Relaxed structures: Al0.375Ga0.625As/In0.375Al0.625As on In0.2Ga0.8As(001)

Each layer is strained to the substrate's lattice, and an alloy is one quasirandom cell.

Bulk Al0.375Ga0.625As, strained in its (001) plane (Al0.375Ga0.625As), relaxed in r2SCAN+rVV10:
{"group": "Pm", "cell": {"a": 8.115, "b": 8.115, "c": 11.163, "beta": 90.0}, "sites": [["Al", "1a", 0.0001, 0, 0.5626], ["Al", "1a", 0.4998, 0, 0.5623], ["Al", "1a", 0.9995, 0, 0.0624], ["Al", "1b", 0.0003, 0.5, 0.5629], ["Al", "2c", 0.25, 0.2502, 0.3127], ["As", "1a", 0.2499, 0, 0.4375], ["As", "1a", 0.25, 0, 0.9378], ["As", "1a", 0.75, 0, 0.9375], ["As", "1a", 0.75, 0, 0.4378], ["As", "1b", 0.25, 0.5, 0.4375], ["As", "1b", 0.2501, 0.5, 0.9377], ["As", "1b", 0.75, 0.5, 0.9375], ["As", "1b", 0.7501, 0.5, 0.4378], ["As", "2c", 0.0002, 0.25, 0.1874], ["As", "2c", 0.4998, 0.25, 0.1874], ["As", "2c", 0.5002, 0.2499, 0.6873], ["As", "2c", 0.9998, 0.25, 0.6873], ["Ga", "1a", 0.5004, 0, 0.0622], ["Ga", "1b", 0.5001, 0.5, 0.5627], ["Ga", "1b", 0.5004, 0.5, 0.0624], ["Ga", "1b", 0.9997, 0.5, 0.0624], ["Ga", "2c", 0.2502, 0.2501, 0.8126], ["Ga", "2c", 0.7498, 0.2502, 0.3122], ["Ga", "2c", 0.7498, 0.2501, 0.8127]]}

Bulk In0.375Al0.625As, strained in its (001) plane (In0.375Al0.625As), relaxed in r2SCAN+rVV10:
{"group": "Pm", "cell": {"a": 8.115, "b": 8.115, "c": 11.799, "beta": 90.0}, "sites": [["Al", "1a", 0.5034, 0, 0.058], ["Al", "1b", 0.5036, 0.5, 0.0583], ["Al", "1b", 0.5046, 0.5, 0.5668], ["Al", "1b", 0.9967, 0.5, 0.0586], ["Al", "2c", 0.2543, 0.2538, 0.8171], ["Al", "2c", 0.7458, 0.2538, 0.3079], ["Al", "2c", 0.7465, 0.2539, 0.8167], ["As", "1a", 0.2494, 0, 0.4378], ["As", "1a", 0.2633, 0, 0.9322], ["As", "1a", 0.7363, 0, 0.9284], ["As", "1a", 0.7494, 0, 0.4221], ["As", "1b", 0.2503, 0.5, 0.9414], ["As", "1b", 0.2626, 0.5, 0.4476], ["As", "1b", 0.7358, 0.5, 0.4318], ["As", "1b", 0.7501, 0.5, 0.9377], ["As", "2c", 0.5019, 0.2634, 0.6952], ["As", "2c", 0.5123, 0.2501, 0.1758], ["As", "2c", 0.9881, 0.2634, 0.1852], ["As", "2c", 0.999, 0.25, 0.7048], ["In", "1a", 0.5054, 0, 0.5671], ["In", "1a", 0.9937, 0, 0.567], ["In", "1a", 0.9967, 0, 0.0581], ["In", "1b", 0.9942, 0.5, 0.5668], ["In", "2c", 0.2543, 0.2546, 0.3077]]}

A superlattice of the two layers (24 Al, 48 As, 15 Ga and 9 In atoms), relaxed in r2SCAN:
96
Lattice="8.1148 0 0 0 8.1148 0 0 0 34.443" pbc="T T T"
Al 0 8.067 0.646
Ga 0 4.102 0.654
Ga 4.057 4.106 0.688
Ga 4.057 8.069 0.659
As 2.021 4.082 2.068
As 6.094 4.082 2.068
As 2.024 8.088 2.053
As 6.091 8.088 2.053
Al 2.028 2.025 3.433
Al 6.087 2.025 3.433
Ga 2.027 6.086 3.48
Ga 6.088 6.086 3.48
As 0 2.026 4.835
As 4.057 2.027 4.832
As 0 6.088 4.877
As 4.057 6.089 4.872
Al 0 0.009 6.249
Al 0 4.048 6.243
Ga 4.057 4.052 6.25
Al 4.057 0.01 6.252
As 2.027 0.002 7.637
As 6.088 0.002 7.637
As 2.026 4.054 7.642
As 6.088 4.054 7.641
Ga 2.028 2.027 9.04
Ga 6.087 2.027 9.04
Ga 2.028 6.086 9.039
Ga 6.087 6.086 9.039
As 0 2.024 10.438
As 4.057 2.022 10.426
As 0 6.088 10.444
As 4.057 6.092 10.432
Al 0 0.002 11.842
Ga 4.057 0.003 11.836
Ga 0 4.053 11.83
Ga 4.057 4.053 11.806
As 2.029 0.015 13.239
As 6.086 0.015 13.239
As 2.046 4.041 13.212
As 6.069 4.041 13.212
Ga 2.046 6.073 14.59
Ga 6.069 6.073 14.59
Al 2.047 2.04 14.651
Al 6.068 2.04 14.651
As 0 6.003 15.94
As 0 2.117 16.013
As 4.057 6.087 16.012
As 4.057 2.027 16.091
Al 4.057 4.093 17.449
Al 0 4.094 17.451
In 0 8.083 17.502
Al 4.057 8.078 17.459
As 2.032 4.166 18.84
As 6.083 4.166 18.84
As 2.151 8.015 18.971
As 5.964 8.015 18.971
In 2.07 2.071 20.401
In 6.045 2.071 20.401
Al 2.063 6.05 20.413
Al 6.052 6.05 20.413
As 0 6.078 21.756
As 0 2.024 21.935
As 4.057 5.965 21.875
As 4.057 2.133 22.057
In 0 4.097 23.469
Al 4.057 4.092 23.467
In 0 8.063 23.464
In 4.057 8.066 23.461
As 2.139 4.072 24.978
As 5.976 4.072 24.978
As 2.03 8.107 25.093
As 6.084 8.107 25.093
Al 2.062 2.065 26.416
Al 6.053 2.065 26.416
Al 2.063 6.056 26.412
Al 6.052 6.056 26.412
As 0 5.966 27.72
As 0 2.146 27.765
As 4.057 6.084 27.847
As 4.057 2.033 27.888
In 0 8.088 29.229
Al 0 4.086 29.261
Al 4.057 4.085 29.275
Al 4.057 8.088 29.271
As 2.025 4.155 30.66
As 6.089 4.155 30.66
As 2.118 8.02 30.743
As 5.996 8.02 30.743
In 2.041 2.052 32.207
In 6.074 2.052 32.207
Al 2.041 6.066 32.2
Al 6.074 6.066 32.2
As 0 6.085 33.605
As 4.057 6.067 33.633
As 0 2.028 33.799
As 4.057 2.045 33.825
